Relaxed structures: F-43m BP(111)B on P63/mmc WSe2(0001)

4 cells of BP(111)B on 4 of WSe2(0001), with [01-1] along [11-20]; the film is strained by +3.1% and +3.1% in the plane and −0.7% along its normal. The learned potential PET-MAD placed the film on the substrate, for up to three pairs of terminations. DFT then relaxed up to 6 Å on each side of the interface, with the rest of the substrate held and the rest of the film rigid, and the same atoms of each slab alone.

The strained slab of F-43m BP(111)B alone (36 B and 36 P atoms), relaxed in r2SCAN+rVV10:
72
Lattice="6.5986 0 0 -3.2993 5.7146 0 0 0 36" pbc="T T F"
P 1.571 0.992 6.55
P 4.961 0.993 6.551
P -0.033 3.772 6.55
B 3.266 1.425 7.33
B -0.033 1.919 7.345
B -1.256 5.023 7.33
B 1.189 5.023 7.33
P 3.266 1.932 9.219
P -1.694 4.77 9.219
P 1.628 4.77 9.219
P -0.033 1.919 9.252
B 3.266 0.014 9.862
B 6.566 0.019 9.86
B 1.613 2.869 9.86
B 4.92 2.869 9.86
P 3.267 0.014 11.829
P 6.566 0.014 11.829
P 1.617 2.871 11.829
P 4.916 2.871 11.829
B 1.617 0.966 12.462
B 4.916 0.966 12.462
B -0.033 3.824 12.462
B 3.267 3.824 12.462
P 1.617 0.966 14.425
P 4.916 0.966 14.425
P -0.033 3.824 14.425
P 3.266 3.824 14.425
B -0.033 1.919 15.058
B 3.267 1.919 15.058
B -1.682 4.776 15.058
B 1.617 4.776 15.058
P -0.033 1.919 17.021
P 3.266 1.919 17.021
P -1.683 4.776 17.021
P 1.617 4.776 17.021
B 3.267 0.014 17.655
B 6.566 0.014 17.655
B 1.617 2.871 17.655
B 4.916 2.871 17.655
P 3.267 0.014 19.618
P 6.566 0.014 19.618
P 1.617 2.871 19.618
P 4.916 2.871 19.618
B 1.617 0.966 20.251
B 4.916 0.966 20.251
B -0.033 3.824 20.251
B 3.267 3.824 20.251
P 1.617 0.966 22.214
P 4.916 0.966 22.214
P -0.033 3.824 22.214
P 3.266 3.824 22.214
B -0.033 1.919 22.848
B 3.267 1.919 22.848
B -1.682 4.776 22.848
B 1.617 4.776 22.848
P -0.033 1.946 24.807
P -1.662 4.769 24.799
P 1.602 4.772 24.806
P 3.266 1.923 24.862
B 6.571 0.02 25.228
B 3.267 0.02 25.503
B 1.622 2.878 25.504
B 4.912 2.875 25.506
P 6.564 0.019 27.089
P 3.26 0.024 27.603
P 1.613 2.877 27.605
P 4.911 2.878 27.607
B -0.04 3.833 27.805
B 1.428 0.865 28.063
B 5.097 0.865 28.061
B 3.262 4.043 28.067
P 6.562 0.02 29.464

The interface (36 B, 36 P, 32 Se and 16 W atoms), relaxed in r2SCAN+rVV10:
120
Lattice="6.5986 0 0 -3.2993 5.7146 0 0 0 60.48" pbc="T T F"
Se 1.656 0.946 6.8
Se 4.955 0.946 6.8
Se 0.006 3.803 6.8
Se 3.306 3.803 6.8
W 0.004 1.898 8.463
W 3.303 1.898 8.463
W -1.646 4.755 8.463
W 1.653 4.755 8.463
Se 1.653 0.945 10.124
Se 4.953 0.945 10.124
Se 0.004 3.803 10.124
Se 3.303 3.803 10.124
Se 0 1.905 13.44
Se 3.299 1.905 13.44
Se -1.65 4.762 13.44
Se 1.65 4.762 13.44
W 1.65 0.952 15.106
W 4.949 0.952 15.106
W 0 3.81 15.106
W 3.299 3.81 15.106
Se 0 1.905 16.772
Se 3.299 1.905 16.772
Se -1.65 4.762 16.772
Se 1.65 4.762 16.772
Se 1.65 0.952 19.981
Se 4.949 0.952 19.981
Se 0 3.81 19.981
Se 3.299 3.81 19.981
W 0 1.905 21.648
W 3.299 1.905 21.648
W -1.65 4.762 21.648
W 1.65 4.762 21.648
Se 1.65 0.952 23.314
Se 4.949 0.952 23.314
Se 0 3.81 23.314
Se 3.299 3.81 23.314
Se 3.305 1.891 26.436
Se 0.006 1.869 26.667
Se -1.663 4.758 26.664
Se 1.674 4.757 26.667
W 1.835 1.039 28.285
W 4.773 1.042 28.286
W 3.307 3.589 28.285
W 0.003 3.797 28.263
Se 0.006 1.801 29.984
Se -1.721 4.792 29.99
Se 1.732 4.791 29.985
Se 3.304 1.891 30.165
B 0.007 3.794 30.675
P 1.653 0.928 32.677
P 4.968 0.927 32.676
P 0.01 3.79 32.654
P 3.31 3.798 32.677
B 1.677 2.828 33.268
B 4.945 2.827 33.268
B -3.287 5.693 33.286
B 0.012 5.712 33.268
P -1.635 2.84 35.247
P 1.655 2.84 35.248
P 0.011 5.689 35.247
P 3.311 5.694 35.259
B 0.011 1.884 35.888
B 3.31 1.884 35.872
B -1.638 4.742 35.889
B 1.661 4.742 35.889
P 0.01 1.885 37.851
P 3.309 1.885 37.851
P -1.64 4.742 37.851
P 1.66 4.742 37.851
B 1.66 0.932 38.485
B 4.959 0.932 38.485
B 0.01 3.79 38.485
B 3.309 3.79 38.485
P 1.66 0.932 40.448
P 4.959 0.932 40.448
P 0.01 3.79 40.448
P 3.309 3.79 40.448
B 1.66 2.837 41.081
B 4.959 2.837 41.081
B 0.01 5.694 41.081
B 3.309 5.694 41.081
P 1.66 2.837 43.044
P 4.959 2.837 43.044
P 0.01 5.695 43.044
P 3.309 5.695 43.044
B 0.01 1.885 43.677
B 3.309 1.885 43.677
B -1.639 4.742 43.677
B 1.66 4.742 43.677
P 0.01 1.885 45.641
P 3.309 1.885 45.641
P -1.64 4.742 45.641
P 1.66 4.742 45.641
B 1.66 0.932 46.274
B 4.959 0.932 46.274
B 0.01 3.79 46.274
B 3.309 3.79 46.274
P 1.66 0.932 48.237
P 4.959 0.932 48.237
P 0.01 3.79 48.237
P 3.309 3.79 48.237
B 1.66 2.837 48.87
B 4.959 2.837 48.87
B 0.01 5.694 48.87
B 3.309 5.694 48.87
P 1.668 2.841 50.833
P 4.957 2.842 50.832
P 0.013 5.696 50.835
P 3.311 5.689 50.832
B 0.014 1.886 51.425
B 3.313 1.892 51.476
B -1.642 4.74 51.473
B 1.668 4.739 51.474
P 0.01 1.89 53.462
P 3.31 1.932 53.521
P -1.67 4.729 53.516
P 1.693 4.731 53.518
B 1.722 0.903 53.681
B 4.898 0.905 53.681
B 0.013 3.866 53.679

The strained slab of F-43m BP(111)B alone (36 B and 36 P atoms), relaxed in r2SCAN+rVV10:
72
Lattice="6.5986 0 0 -3.2993 5.7146 0 0 0 35.84" pbc="T T F"
B 4.963 2.83 7.004
P 1.665 0.925 7.564
P 4.964 1.001 7.78
P -0.052 3.743 7.78
P 3.38 3.744 7.781
B 0.092 0.017 8.338
B 3.237 0.017 8.338
B 1.665 2.741 8.338
B 4.964 2.83 8.72
P 1.665 2.832 10.351
P 0.017 5.686 10.352
P 3.312 5.685 10.351
P 4.965 2.829 10.556
B 0.036 1.865 11.046
B 3.295 1.865 11.046
B 1.664 4.734 11.016
B -1.635 4.757 11.046
P 0.015 1.875 13.006
P 3.315 1.875 13.006
P -1.634 4.733 13.006
P 1.665 4.733 13.006
B 1.665 0.923 13.639
B 4.965 0.923 13.639
B 0.016 3.78 13.639
B 3.315 3.78 13.639
P 1.665 0.923 15.602
P 4.964 0.923 15.602
P 0.015 3.78 15.602
P 3.315 3.78 15.602
B 1.665 2.828 16.236
B 4.965 2.828 16.236
B 0.016 5.685 16.236
B 3.315 5.685 16.236
P 1.665 2.828 18.199
P 4.964 2.828 18.199
P 0.015 5.685 18.199
P 3.315 5.685 18.199
B 0.016 1.875 18.832
B 3.315 1.875 18.832
B -1.634 4.732 18.832
B 1.665 4.732 18.832
P 0.015 1.875 20.795
P 3.315 1.875 20.795
P -1.634 4.733 20.795
P 1.665 4.733 20.795
B 1.665 0.923 21.429
B 4.965 0.923 21.429
B 0.016 3.78 21.429
B 3.315 3.78 21.429
P 1.665 0.923 23.392
P 4.964 0.923 23.392
P 0.015 3.78 23.392
P 3.315 3.78 23.392
B 1.665 2.828 24.025
B 4.965 2.828 24.025
B 0.016 5.685 24.025
B 3.315 5.685 24.025
P 1.673 2.831 25.988
P 4.963 2.832 25.987
P 0.019 5.686 25.99
P 3.317 5.68 25.987
B 0.019 1.876 26.58
B 3.318 1.882 26.631
B -1.637 4.731 26.628
B 1.673 4.729 26.628
P 0.016 1.881 28.617
P 3.316 1.922 28.676
P -1.665 4.719 28.671
P 1.699 4.722 28.673
B 1.727 0.894 28.836
B 4.904 0.896 28.835
B 0.019 3.856 28.834
